Relaxed crystal structures

KGe3As3 (Pbam), relaxed in r2SCAN:
{"group": "Pbam", "cell": {"a": 10.481, "b": 19.307, "c": 3.778}, "sites": [["K", "4g", 0.1758, 0.1953, 0], ["Ge", "4g", 0.1123, 0.9839, 0], ["Ge", "4g", 0.1774, 0.8615, 0], ["Ge", "4h", 0.0943, 0.4629, 0.5], ["As", "4g", 0.0877, 0.3822, 0], ["As", "4h", 0.107, 0.7937, 0.5], ["As", "4h", 0.2185, 0.0416, 0.5]]}
